Relaxed structures from a DFT study of Zr on Se's site in free-standing monolayer 1T-ZrSe2

They can include metastable forms and reference structures, such as a clean host or a free molecule. Learned potentials proposed many of the starting structures, and made any amorphous part.

A slab (Se71Zr37, charge +2, net moment 4 μB), relaxed in HSE06:
108
Lattice="22.7534 0 0 -11.3767 19.705 0 0 0 19" pbc="T T F"
Se -0.407 4.67 7.428
Se 20.827 1.085 7.8
Se 4.234 4.511 7.781
Se 18.691 4.535 7.897
Se 16.963 1.138 8.003
Se 11.428 17.3 8.046
Se 7.592 17.413 8.04
Se 1.94 7.572 8.061
Se -2.067 7.783 8.051
Se 3.774 17.488 8.086
Se 5.705 1.06 8.205
Se 9.512 1.115 8.204
Se 13.243 1.142 8.164
Se 7.73 4.432 8.239
Se 15.099 4.471 8.212
Se 5.825 7.701 8.204
Se -0.032 10.929 8.151
Se 3.851 10.897 8.178
Se -1.932 14.204 8.223
Se 1.897 14.187 8.151
Se 5.725 14.153 8.183
Se -3.795 17.496 8.219
Se -0.01 17.505 8.163
Se 1.962 1.276 8.312
Se 11.412 4.456 8.288
Se 16.954 7.751 8.265
Se 7.64 10.914 8.324
Se -3.869 10.964 8.282
Se 9.525 14.149 8.287
Se -5.733 14.2 8.34
Se -7.578 17.537 8.317
Zr 1.823 3.893 8.377
Se 9.529 7.71 8.374
Se 13.245 7.735 8.392
Se 11.394 10.971 8.437
Se 15.12 10.988 8.417
Se 13.282 14.231 8.404
Zr 20.599 3.417 9.103
Zr 11.19 19.508 9.261
Zr -0.178 6.676 9.416
Zr 7.49 19.696 9.42
Zr 3.945 6.597 9.589
Zr 1.901 9.836 9.638
Zr 5.65 16.402 9.641
Zr 3.768 19.684 9.637
Zr 5.82 3.275 9.677
Zr 16.96 3.286 9.665
Zr 18.85 6.649 9.707
Zr 0.012 13.126 9.727
Zr 3.781 13.123 9.722
Zr 9.406 16.349 9.725
Zr 1.893 16.398 9.69
Zr 0.044 19.688 9.741
Zr 9.544 3.284 9.829
Zr 13.255 3.287 9.807
Zr -1.935 9.914 9.763
Zr 7.567 13.116 9.844
Zr -5.64 16.409 9.825
Zr -1.86 16.396 9.761
Zr -3.671 19.683 9.76
Zr 7.67 6.577 9.891
Zr 15.134 6.587 9.899
Zr 5.71 9.867 9.855
Zr 17.027 9.894 9.933
Zr -3.788 13.156 9.857
Zr -9.47 16.404 9.866
Zr -7.38 19.669 9.892
Zr 11.408 6.585 9.958
Zr 9.494 9.86 9.992
Zr 13.267 9.873 10.032
Zr 11.367 13.133 10.004
Zr -7.58 13.153 10.011
Se 1.735 4.931 10.715
Zr 1.619 2.062 10.835
Se 19.115 2.226 10.936
Se -1.846 5.287 10.947
Se 9.484 18.771 11.045
Se 5.756 18.656 11.135
Se 0.005 8.599 11.168
Se -9.694 18.983 11.205
Se 15.235 2.141 11.276
Se 7.629 2.186 11.318
Se 5.603 5.44 11.267
Se 17.12 5.421 11.304
Se 3.725 8.633 11.251
Se 1.896 11.958 11.26
Se 0.04 15.303 11.304
Se 3.806 15.326 11.259
Se 7.549 15.402 11.315
Se -1.848 18.604 11.331
Se 1.95 18.589 11.261
Se 11.428 2.144 11.37
Se -3.747 8.696 11.365
Se -1.849 12.02 11.354
Se 5.64 12.051 11.374
Se -3.746 15.35 11.395
Se 11.325 15.467 11.407
Se -5.579 18.6 11.417
Se 4.107 2.151 11.456
Se 9.475 5.44 11.46
Se 13.299 5.431 11.457
Se 7.538 8.742 11.474
Se 15.198 8.74 11.52
Se -5.643 12.065 11.498
Se 9.427 12.094 11.507
Se -7.596 15.434 11.464
Se 11.365 8.751 11.563
Se 13.264 12.092 11.572

A slab (Se71Zr37, charge +2), relaxed in HSE06:
108
Lattice="22.7534 0 0 -11.3767 19.705 0 0 0 19" pbc="T T F"
Se -0.405 4.671 7.416
Se 20.801 1.087 7.747
Se 4.256 4.558 7.733
Se 18.662 4.546 7.88
Se 16.952 1.143 7.994
Se 7.59 17.4 8.048
Se 5.75 1.065 8.1
Se 1.938 7.597 8.052
Se -2.06 7.774 8.064
Se 11.425 17.273 8.059
Se 3.772 17.475 8.103
Se 9.528 1.114 8.177
Se 13.244 1.144 8.157
Se 1.973 1.239 8.216
Se 7.749 4.45 8.209
Se 15.09 4.48 8.217
Se 5.816 7.707 8.229
Se -0.031 10.927 8.18
Se 3.853 10.896 8.219
Se 5.723 14.144 8.216
Se -1.931 14.191 8.243
Se 1.9 14.175 8.183
Se -3.787 17.474 8.201
Se -0.006 17.489 8.173
Zr 1.861 3.83 8.283
Se 11.418 4.469 8.285
Se 16.952 7.751 8.276
Se -3.866 10.963 8.307
Se -5.729 14.196 8.347
Se 9.514 14.161 8.314
Se -7.575 17.473 8.261
Se 9.521 7.716 8.389
Se 13.241 7.745 8.405
Se 7.631 10.918 8.365
Se 15.119 10.988 8.435
Se 13.275 14.24 8.423
Se 11.384 10.975 8.46
Zr 20.581 3.413 9.041
Zr 11.225 19.563 9.198
Zr -0.148 6.617 9.406
Zr 7.504 19.691 9.404
Zr 5.835 3.254 9.596
Zr 3.917 6.547 9.582
Zr 3.77 19.68 9.627
Zr 16.962 3.279 9.659
Zr 18.856 6.652 9.71
Zr 1.899 9.806 9.664
Zr 1.895 16.391 9.707
Zr 5.666 16.4 9.657
Zr -7.42 19.693 9.73
Zr -3.692 19.662 9.713
Zr 0.036 19.684 9.725
Zr 9.54 3.277 9.798
Zr 13.253 3.291 9.799
Zr -1.926 9.887 9.779
Zr 0.009 13.108 9.76
Zr 3.784 13.112 9.765
Zr -5.66 16.431 9.824
Zr -1.868 16.385 9.766
Zr 9.434 16.381 9.754
Zr 7.658 6.581 9.897
Zr 15.137 6.593 9.905
Zr 5.697 9.849 9.893
Zr 17.019 9.914 9.942
Zr 7.578 13.121 9.884
Zr -3.802 13.153 9.882
Zr -9.49 16.531 9.883
Zr 11.399 6.592 9.964
Zr 9.496 9.88 10.014
Zr 13.267 9.889 10.042
Zr -7.605 13.207 10.01
Zr 11.388 13.175 10.007
Se 1.722 4.879 10.666
Zr 1.654 2.109 10.773
Se 19.117 2.229 10.904
Se -1.849 5.246 10.924
Se 9.502 18.823 11.013
Se 5.76 18.664 11.128
Se -9.678 18.988 11.149
Se 5.59 5.394 11.24
Se 0.006 8.567 11.166
Se 11.42 2.14 11.347
Se 15.231 2.137 11.262
Se 7.622 2.182 11.263
Se 17.12 5.413 11.302
Se 3.717 8.606 11.258
Se 1.892 11.945 11.288
Se 0.035 15.306 11.312
Se 3.809 15.332 11.274
Se 7.553 15.415 11.33
Se -5.612 18.643 11.343
Se -1.861 18.61 11.308
Se 1.947 18.594 11.257
Se 4.122 2.126 11.353
Se -3.746 8.683 11.369
Se -1.852 12.004 11.373
Se 5.643 12.042 11.41
Se -3.75 15.358 11.392
Se 11.322 15.478 11.426
Se 9.471 5.423 11.451
Se 13.296 5.422 11.457
Se 7.539 8.722 11.49
Se 15.195 8.741 11.525
Se -5.651 12.061 11.508
Se 9.436 12.09 11.529
Se -7.589 15.457 11.46
Se 11.369 8.748 11.57
Se 13.264 12.103 11.584

A slab (Se71Zr37, charge +1, net moment 1 μB), relaxed in HSE06:
108
Lattice="22.7534 0 0 -11.3767 19.705 0 0 0 19" pbc="T T F"
Se -0.415 4.692 7.455
Se 20.773 1.086 7.768
Se 4.235 4.534 7.778
Se 18.71 4.527 7.935
Se 16.957 1.139 8.029
Se 5.77 1.049 8.122
Se 1.939 7.608 8.088
Se -2.044 7.775 8.109
Se 11.414 17.271 8.056
Se 7.583 17.401 8.069
Se 3.769 17.475 8.138
Se 9.524 1.1 8.204
Se 13.248 1.129 8.179
Se 1.976 1.227 8.23
Se 7.732 4.43 8.216
Se 15.111 4.465 8.221
Se 5.786 7.695 8.232
Se -0.029 10.932 8.22
Se 3.844 10.899 8.24
Se 5.714 14.147 8.232
Se 1.896 14.178 8.221
Se -3.779 17.473 8.242
Se -0.004 17.485 8.213
Zr 1.83 3.816 8.334
Se 11.417 4.448 8.275
Se 16.98 7.744 8.281
Se 7.617 10.919 8.347
Se -3.847 10.969 8.327
Se -1.921 14.197 8.283
Se 9.5 14.17 8.298
Se -7.54 17.486 8.267
Se 9.518 7.711 8.356
Se 13.252 7.733 8.371
Se 11.386 10.976 8.416
Se 15.137 10.987 8.41
Se -5.706 14.211 8.359
Se 13.289 14.249 8.391
Zr 20.638 3.39 9.122
Zr 11.221 19.567 9.206
Zr 7.517 19.682 9.437
Zr -0.127 6.617 9.464
Zr 5.779 3.215 9.639
Zr 3.903 6.524 9.637
Zr 16.983 3.278 9.681
Zr 18.874 6.642 9.737
Zr 1.904 9.803 9.699
Zr 1.895 16.396 9.748
Zr 5.67 16.399 9.681
Zr 3.774 19.685 9.662
Zr 3.94 0.005 9.794
Zr 9.516 3.281 9.802
Zr 13.25 3.292 9.798
Zr -1.927 9.887 9.816
Zr 0.008 13.11 9.803
Zr 3.788 13.109 9.792
Zr -1.875 16.39 9.813
Zr 9.45 16.375 9.766
Zr -3.716 19.666 9.751
Zr 0.025 19.691 9.757
Zr 7.638 6.552 9.864
Zr 11.394 6.593 9.924
Zr 15.143 6.591 9.883
Zr 5.706 9.833 9.892
Zr 17.017 9.918 9.936
Zr 7.587 13.113 9.884
Zr -3.81 13.16 9.913
Zr -5.674 16.458 9.857
Zr -9.488 16.591 9.865
Zr 9.496 9.869 9.973
Zr 13.27 9.897 9.99
Zr -7.611 13.237 9.981
Zr 11.402 13.186 9.958
Se 1.731 4.89 10.707
Zr 1.615 2.039 10.776
Se 19.118 2.22 10.952
Se -1.84 5.261 10.984
Se 9.503 18.81 11.037
Se -9.685 18.969 11.147
Se 0.013 8.581 11.211
Se 5.761 18.655 11.158
Se 15.229 2.146 11.28
Se 7.624 2.182 11.292
Se 5.617 5.42 11.27
Se 17.109 5.42 11.316
Se 3.729 8.614 11.286
Se 1.901 11.949 11.323
Se 3.817 15.328 11.304
Se 7.561 15.4 11.339
Se -1.857 18.616 11.344
Se 1.949 18.599 11.29
Se 4.111 2.162 11.376
Se 11.423 2.156 11.358
Se 9.476 5.435 11.434
Se 13.293 5.434 11.436
Se -3.757 8.688 11.39
Se -1.855 12.005 11.409
Se 5.657 12.032 11.416
Se 0.04 15.308 11.355
Se -3.752 15.355 11.427
Se 11.331 15.458 11.413
Se -5.61 18.635 11.407
Se 7.559 8.723 11.466
Se 11.375 8.748 11.528
Se 15.182 8.745 11.501
Se -5.667 12.06 11.506
Se 9.455 12.081 11.495
Se 13.26 12.099 11.545
Se -7.602 15.444 11.464

A slab (Se71Zr37, charge +1, net moment 1 μB), relaxed in HSE06:
108
Lattice="22.7534 0 0 -11.3767 19.705 0 0 0 19" pbc="T T F"
Se 2.022 1.091 7.714
Se 0.06 4.49 7.715
Se 18.642 4.588 7.751
Se 11.397 17.134 7.752
Se 3.912 4.449 7.891
Se -1.962 7.729 7.949
Se -7.56 17.424 7.947
Se 5.781 1.128 7.964
Se 17.039 1.052 7.989
Se 15.055 4.422 8.037
Se 1.972 7.727 7.967
Se 16.978 7.737 8.05
Se 0.01 10.981 8.032
Se 9.461 14.113 8.038
Se 13.293 14.118 8.048
Se -3.759 17.507 8.03
Se 7.535 17.511 7.99
Se 9.512 1.112 8.078
Se 13.268 1.107 8.087
Se 7.601 4.401 8.091
Se 11.351 4.397 8.12
Se 5.715 7.668 8.093
Se 9.475 7.661 8.144
Se 13.226 7.675 8.129
Se 7.587 10.917 8.123
Se 11.364 10.901 8.13
Se 15.137 10.929 8.118
Se -3.841 10.962 8.069
Se 3.824 10.966 8.081
Se -5.699 14.18 8.068
Se -1.891 14.233 8.067
Se 1.912 14.24 8.087
Se 5.697 14.221 8.089
Se 0.016 17.524 8.085
Se 3.79 17.513 8.076
Se 20.981 1.167 8.238
Zr -2.062 3.668 8.991
Zr -11.129 19.371 8.992
Zr 2.018 3.355 9.191
Zr 0.009 6.66 9.39
Zr -7.505 19.667 9.387
Zr 17.056 3.285 9.467
Zr -5.655 16.401 9.549
Zr 9.479 16.415 9.469
Zr 15.171 0.01 9.613
Zr 5.736 3.271 9.606
Zr 3.807 6.617 9.608
Zr 18.853 6.684 9.559
Zr -1.897 9.891 9.551
Zr 1.906 9.886 9.591
Zr -3.781 13.143 9.63
Zr 0.01 13.156 9.629
Zr 13.319 16.27 9.556
Zr -1.873 16.419 9.627
Zr 5.7 16.418 9.615
Zr -3.759 19.696 9.588
Zr 7.538 19.677 9.614
Zr 11.387 0.001 9.657
Zr 9.513 3.291 9.673
Zr 13.296 3.28 9.67
Zr 7.579 6.565 9.691
Zr 11.362 6.565 9.712
Zr 15.126 6.563 9.659
Zr 9.47 9.841 9.714
Zr 13.247 9.839 9.724
Zr 5.712 9.878 9.677
Zr 17.026 9.879 9.687
Zr 3.799 13.146 9.661
Zr 11.35 13.104 9.66
Zr 15.172 13.091 9.687
Zr 7.594 13.161 9.672
Zr 1.914 16.431 9.651
Zr 21.492 1.463 10.93
Se 3.627 2.18 10.941
Se 19.066 2.381 10.937
Se 1.806 5.333 10.942
Se -1.847 5.395 10.92
Se 9.702 18.608 10.938
Se -9.524 18.692 10.92
Se 17.083 5.47 11.123
Se -0.015 8.702 11.082
Se 11.386 15.343 11.124
Se -5.744 18.625 11.08
Se 7.531 2.161 11.185
Se 11.365 2.179 11.23
Se 15.221 2.21 11.16
Se 5.631 5.439 11.183
Se 13.283 5.462 11.249
Se -3.762 8.75 11.172
Se 3.741 8.725 11.188
Se 15.171 8.75 11.249
Se -1.888 12.023 11.174
Se 1.887 12.027 11.194
Se 5.675 12.038 11.233
Se 13.268 12.047 11.249
Se -5.666 12.055 11.24
Se -3.804 15.344 11.172
Se -0.001 15.327 11.203
Se 3.813 15.344 11.208
Se -7.577 15.357 11.17
Se 7.629 15.362 11.163
Se -1.913 18.61 11.192
Se 1.921 18.621 11.206
Se 5.73 18.635 11.209
Se 9.458 5.452 11.261
Se 7.556 8.748 11.262
Se 11.358 8.746 11.286
Se 9.477 12.057 11.251

A slab (Se71Zr37, charge +1, net moment 3 μB), relaxed in HSE06:
108
Lattice="22.7534 0 0 -11.3767 19.705 0 0 0 19" pbc="T T F"
Se 2.015 1.1 7.704
Se 0.048 4.479 7.719
Se 18.657 4.569 7.75
Se 11.398 17.122 7.715
Se 5.781 1.131 7.944
Se 3.911 4.446 7.878
Se -1.954 7.736 7.931
Se 1.972 7.722 7.942
Se -7.552 17.429 7.925
Se 17.046 1.092 8.006
Se 16.963 7.729 8.034
Se -3.836 10.963 8.047
Se 0.013 10.98 8.003
Se 9.472 14.091 8.016
Se 13.291 14.104 8.021
Se -5.697 14.185 8.045
Se -1.891 14.236 8.034
Se -3.757 17.511 8.007
Se 3.8 17.522 8.049
Se 7.566 17.525 7.983
Se 9.513 1.121 8.071
Se 13.266 1.122 8.079
Se 7.611 4.399 8.088
Se 11.363 4.397 8.129
Se 15.069 4.42 8.058
Se 5.721 7.663 8.082
Se 9.48 7.652 8.143
Se 13.229 7.666 8.14
Se 7.596 10.908 8.107
Se 11.369 10.886 8.125
Se 15.135 10.922 8.101
Se 3.831 10.958 8.057
Se 1.915 14.242 8.054
Se 5.705 14.216 8.054
Se 0.018 17.529 8.061
Se 20.979 1.178 8.234
Zr -2.069 3.685 9.005
Zr -11.125 19.356 8.959
Zr 2.027 3.359 9.193
Zr 0.024 6.668 9.377
Zr 9.487 16.341 9.436
Zr -7.497 19.672 9.369
Zr 16.984 3.323 9.505
Zr 18.863 6.708 9.525
Zr -1.895 9.898 9.534
Zr 13.327 16.26 9.517
Zr -5.657 16.401 9.533
Zr 5.736 3.271 9.596
Zr 3.814 6.619 9.597
Zr 1.903 9.891 9.568
Zr -3.774 13.149 9.607
Zr 3.794 13.138 9.625
Zr 0.008 13.155 9.599
Zr -1.879 16.418 9.605
Zr 1.9 16.421 9.617
Zr 5.683 16.391 9.59
Zr -3.756 19.688 9.575
Zr 0.006 19.701 9.641
Zr 3.771 19.703 9.601
Zr 7.499 19.663 9.57
Zr 9.493 3.286 9.677
Zr 13.252 3.286 9.695
Zr 7.583 6.565 9.696
Zr 11.357 6.565 9.733
Zr 15.119 6.589 9.683
Zr 9.467 9.83 9.716
Zr 13.248 9.837 9.725
Zr 5.704 9.868 9.661
Zr 17.037 9.892 9.662
Zr 7.587 13.127 9.661
Zr 11.367 13.077 9.652
Zr 15.187 13.091 9.66
Zr 21.5 1.404 10.918
Se 3.628 2.174 10.933
Se 1.804 5.34 10.934
Se -1.86 5.407 10.914
Se 9.684 18.571 10.938
Se -9.541 18.692 10.893
Se 19.08 2.362 10.98
Se 17.099 5.477 11.121
Se -0.012 8.705 11.066
Se 11.384 15.343 11.095
Se 7.631 15.355 11.132
Se -5.751 18.626 11.064
Se 7.528 2.157 11.184
Se 11.361 2.166 11.237
Se 15.227 2.202 11.171
Se 5.623 5.435 11.179
Se 3.74 8.729 11.176
Se -3.758 8.752 11.158
Se -1.886 12.029 11.152
Se 1.888 12.031 11.172
Se 5.667 12.038 11.213
Se -5.665 12.056 11.224
Se 9.476 12.054 11.247
Se 13.273 12.051 11.24
Se -3.804 15.342 11.152
Se 0.006 15.328 11.181
Se 3.815 15.339 11.178
Se -7.583 15.357 11.151
Se -1.915 18.605 11.181
Se 1.919 18.612 11.189
Se 5.732 18.628 11.187
Se 9.449 5.447 11.268
Se 13.279 5.463 11.273
Se 7.549 8.747 11.258
Se 11.362 8.751 11.296
Se 15.181 8.758 11.251

A slab (Se71Zr37, charge +1, net moment 5 μB), relaxed in HSE06:
108
Lattice="22.7534 0 0 -11.3767 19.705 0 0 0 19" pbc="T T F"
Se 18.684 4.557 7.744
Se 11.392 17.186 7.744
Se 1.97 1.082 7.766
Se 0.027 4.45 7.765
Se 5.767 1.125 7.943
Se 3.904 4.443 7.877
Se -1.952 7.736 7.922
Se 1.962 7.716 7.943
Se -7.55 17.43 7.922
Se 17.088 1.093 8.046
Se 15.061 4.429 8.019
Se 16.957 7.723 7.985
Se 15.121 10.92 8.04
Se -3.827 10.967 8.005
Se 0.011 10.981 7.995
Se 9.469 14.112 8.02
Se 13.271 14.108 7.985
Se -5.689 14.191 8.005
Se -1.887 14.237 8.018
Se 1.92 14.247 8.046
Se -3.757 17.508 7.995
Se 0.026 17.528 8.046
Se 7.594 17.536 8.047
Se 9.51 1.119 8.051
Se 13.275 1.117 8.062
Se 7.599 4.4 8.074
Se 11.353 4.396 8.095
Se 5.714 7.665 8.074
Se 9.466 7.655 8.118
Se 13.215 7.667 8.089
Se 7.588 10.919 8.095
Se 11.352 10.895 8.089
Se 3.828 10.96 8.051
Se 5.709 14.222 8.062
Se 3.814 17.528 8.056
Se 20.97 1.16 8.313
Zr -2.087 3.717 9.065
Zr -11.099 19.323 9.065
Zr 2.055 3.376 9.221
Zr 0.01 6.682 9.389
Zr -7.481 19.657 9.389
Zr 16.937 3.365 9.488
Zr 18.841 6.742 9.508
Zr -1.912 9.901 9.53
Zr 13.363 16.23 9.508
Zr 9.487 16.269 9.489
Zr -5.654 16.382 9.53
Zr 15.143 0.008 9.603
Zr 5.749 3.268 9.6
Zr 3.809 6.629 9.6
Zr 15.111 6.625 9.641
Zr -5.718 9.909 9.606
Zr 1.893 9.898 9.559
Zr -7.55 13.083 9.606
Zr -3.786 13.14 9.589
Zr 3.789 13.144 9.619
Zr 11.397 13.058 9.642
Zr -0.002 13.153 9.587
Zr -1.883 16.411 9.587
Zr 1.899 16.422 9.613
Zr 5.682 16.394 9.603
Zr -3.755 19.68 9.558
Zr 0.004 19.699 9.619
Zr 7.497 19.654 9.645
Zr 9.494 3.286 9.652
Zr 13.237 3.296 9.664
Zr 7.581 6.566 9.685
Zr 11.354 6.574 9.697
Zr 9.474 9.83 9.697
Zr 13.262 9.846 9.668
Zr 5.697 9.863 9.652
Zr 7.577 13.1 9.665
Se 3.644 2.177 10.947
Se -1.876 5.442 10.946
Se 1.811 5.352 10.947
Se -9.499 18.644 10.946
Zr 21.387 1.4 11.001
Se 19.001 2.385 11.057
Se 17.08 5.498 11.101
Se -0.013 8.716 11.07
Se -3.764 8.775 11.144
Se -1.884 12.038 11.143
Se -7.555 15.342 11.144
Se -3.79 15.339 11.143
Se 11.406 15.327 11.101
Se 9.67 18.547 11.058
Se -5.732 18.62 11.069
Se 7.541 2.154 11.173
Se 11.363 2.172 11.213
Se 15.208 2.22 11.158
Se 5.628 5.439 11.172
Se 9.458 5.449 11.243
Se 13.277 5.475 11.232
Se 3.74 8.737 11.173
Se 7.552 8.75 11.243
Se 15.182 8.775 11.213
Se 1.886 12.033 11.163
Se 5.666 12.039 11.214
Se 9.484 12.045 11.232
Se 13.295 12.044 11.213
Se -5.656 12.061 11.199
Se 0.008 15.331 11.167
Se 3.809 15.336 11.182
Se 7.631 15.345 11.159
Se -1.909 18.605 11.162
Se 1.914 18.62 11.182
Se 5.699 18.616 11.221
Se 11.372 8.755 11.256

A slab (Se71Zr37, net moment 2 μB), relaxed in HSE06:
108
Lattice="22.7534 0 0 -11.3767 19.705 0 0 0 19" pbc="T T F"
Se -0.416 4.677 7.462
Se 20.768 1.086 7.783
Se 4.234 4.526 7.78
Se 18.717 4.519 7.938
Se 16.958 1.127 8.041
Se 5.771 1.048 8.133
Se 1.938 7.606 8.087
Se -2.037 7.774 8.102
Se 11.412 17.277 8.061
Se 7.578 17.406 8.077
Se 3.769 17.478 8.14
Se 9.527 1.092 8.219
Se 13.249 1.122 8.196
Se 1.971 1.223 8.234
Se 7.736 4.424 8.218
Se 15.111 4.459 8.22
Se 5.786 7.692 8.225
Se -0.026 10.934 8.208
Se 3.839 10.9 8.229
Se 1.896 14.179 8.222
Se 5.712 14.153 8.233
Se -0.003 17.488 8.22
Zr 1.83 3.815 8.347
Se 11.421 4.442 8.277
Se 16.979 7.741 8.277
Se 7.617 10.921 8.336
Se -3.845 10.971 8.321
Se -1.921 14.201 8.287
Se 9.498 14.171 8.295
Se -7.538 17.488 8.274
Se -3.776 17.475 8.251
Se 9.521 7.707 8.354
Se 13.254 7.728 8.37
Se 11.387 10.976 8.408
Se 15.141 10.987 8.404
Se -5.702 14.215 8.362
Se 13.292 14.253 8.391
Zr 20.637 3.387 9.148
Zr 11.212 19.57 9.222
Zr -0.129 6.62 9.462
Zr 7.512 19.685 9.46
Zr 5.789 3.216 9.646
Zr 3.902 6.531 9.629
Zr 16.98 3.276 9.683
Zr 18.876 6.64 9.729
Zr 1.899 9.809 9.701
Zr 5.657 16.402 9.694
Zr 3.773 19.684 9.686
Zr 3.938 0.009 9.8
Zr 9.526 3.276 9.81
Zr 13.257 3.284 9.811
Zr -1.924 9.889 9.811
Zr 0.008 13.113 9.802
Zr 3.782 13.114 9.784
Zr -1.863 16.388 9.828
Zr 1.894 16.397 9.759
Zr 9.437 16.376 9.766
Zr -3.711 19.664 9.768
Zr 0.03 19.687 9.781
Zr 7.64 6.552 9.862
Zr 11.399 6.586 9.925
Zr 15.149 6.586 9.887
Zr 5.701 9.839 9.879
Zr 17.028 9.913 9.934
Zr 7.58 13.115 9.878
Zr -3.803 13.16 9.916
Zr -5.666 16.457 9.866
Zr -9.488 16.59 9.865
Zr 9.496 9.866 9.965
Zr 13.276 9.893 9.984
Zr -7.605 13.231 9.977
Zr 11.4 13.184 9.952
Se 1.733 4.896 10.713
Zr 1.613 2.041 10.777
Se 19.111 2.22 10.976
Se -1.843 5.274 10.995
Se 9.501 18.801 11.052
Se 0.009 8.582 11.216
Se 5.756 18.655 11.179
Se -9.684 18.969 11.154
Se 7.626 2.188 11.308
Se 15.231 2.154 11.305
Se 5.619 5.428 11.267
Se 17.107 5.426 11.318
Se 3.73 8.615 11.287
Se 1.9 11.954 11.324
Se 3.813 15.321 11.32
Se 7.56 15.395 11.348
Se 1.946 18.599 11.31
Se 4.11 2.168 11.381
Se 11.423 2.16 11.379
Se 9.476 5.44 11.436
Se 13.292 5.442 11.442
Se -3.759 8.689 11.392
Se -1.858 12.006 11.409
Se 5.656 12.031 11.408
Se 0.039 15.303 11.376
Se -3.755 15.353 11.439
Se 11.33 15.456 11.409
Se -5.615 18.636 11.415
Se -1.859 18.618 11.362
Se 7.558 8.727 11.46
Se 15.18 8.748 11.502
Se 11.374 8.752 11.526
Se -5.671 12.06 11.506
Se 9.457 12.081 11.487
Se 13.26 12.099 11.538
Se -7.605 15.442 11.466

A slab (Se71Zr37, net moment 2 μB), relaxed in HSE06:
108
Lattice="22.7534 0 0 -11.3767 19.705 0 0 0 19" pbc="T T F"
Se 2.027 1.093 7.718
Se 0.063 4.492 7.72
Se 18.644 4.59 7.745
Se 11.401 17.134 7.743
Se 3.907 4.445 7.895
Se -1.956 7.738 7.948
Se -7.549 17.427 7.948
Se 5.781 1.127 7.963
Se 17.038 1.057 7.986
Se 15.058 4.419 8.032
Se 1.971 7.728 7.962
Se 16.977 7.739 8.034
Se 0.01 10.983 8.033
Se 9.46 14.114 8.03
Se 13.295 14.116 8.033
Se -3.757 17.507 8.033
Se 7.538 17.511 7.984
Se 9.512 1.112 8.079
Se 13.268 1.105 8.079
Se 7.602 4.398 8.09
Se 11.353 4.396 8.114
Se 5.714 7.669 8.089
Se 9.474 7.659 8.131
Se 13.228 7.676 8.121
Se 7.588 10.917 8.113
Se 11.366 10.901 8.12
Se 15.141 10.931 8.106
Se -3.835 10.965 8.069
Se 3.823 10.966 8.079
Se -5.694 14.185 8.068
Se -1.891 14.234 8.062
Se 1.909 14.243 8.086
Se 5.695 14.221 8.078
Se 0.016 17.521 8.086
Se 3.791 17.515 8.073
Se 20.981 1.167 8.221
Zr -2.064 3.67 8.993
Zr -11.127 19.368 8.99
Zr 2.013 3.352 9.205
Zr 0.01 6.662 9.395
Zr -7.5 19.667 9.395
Zr 17.051 3.287 9.464
Zr 18.85 6.685 9.549
Zr 13.318 16.266 9.546
Zr 9.477 16.408 9.461
Zr 15.169 0.008 9.612
Zr 5.736 3.272 9.607
Zr 3.808 6.616 9.607
Zr -1.902 9.889 9.557
Zr 1.903 9.89 9.592
Zr -3.78 13.144 9.634
Zr 11.355 13.102 9.649
Zr 0.006 13.153 9.632
Zr -5.661 16.398 9.557
Zr -1.878 16.417 9.632
Zr 1.906 16.427 9.649
Zr 5.696 16.417 9.61
Zr -3.756 19.692 9.593
Zr 7.54 19.678 9.607
Zr 11.388 0.001 9.656
Zr 9.511 3.29 9.671
Zr 13.293 3.283 9.667
Zr 7.584 6.567 9.688
Zr 11.363 6.566 9.706
Zr 15.128 6.567 9.651
Zr 9.471 9.841 9.706
Zr 13.247 9.838 9.714
Zr 5.709 9.877 9.671
Zr 17.027 9.883 9.68
Zr 3.799 13.147 9.656
Zr 15.176 13.089 9.679
Zr 7.595 13.156 9.665
Zr 21.491 1.459 10.91
Se 3.628 2.178 10.948
Se 19.064 2.377 10.935
Se 1.805 5.337 10.948
Se -1.851 5.396 10.922
Se 9.695 18.604 10.933
Se -9.528 18.689 10.921
Se 17.081 5.473 11.116
Se -0.014 8.702 11.087
Se 11.384 15.339 11.114
Se -5.745 18.626 11.086
Se 7.534 2.165 11.19
Se 11.365 2.178 11.228
Se 15.223 2.212 11.16
Se 5.632 5.441 11.187
Se -3.765 8.748 11.174
Se 3.746 8.727 11.189
Se 15.167 8.749 11.241
Se -1.89 12.023 11.178
Se 1.888 12.027 11.201
Se 5.674 12.038 11.227
Se 13.264 12.045 11.24
Se -5.672 12.052 11.246
Se 9.477 12.056 11.249
Se -3.806 15.341 11.178
Se 0.003 15.328 11.21
Se 3.814 15.342 11.204
Se -7.58 15.355 11.172
Se 7.632 15.361 11.158
Se -1.913 18.61 11.202
Se 1.921 18.621 11.205
Se 5.732 18.635 11.209
Se 9.457 5.453 11.257
Se 13.283 5.464 11.25
Se 7.556 8.748 11.256
Se 11.361 8.749 11.282
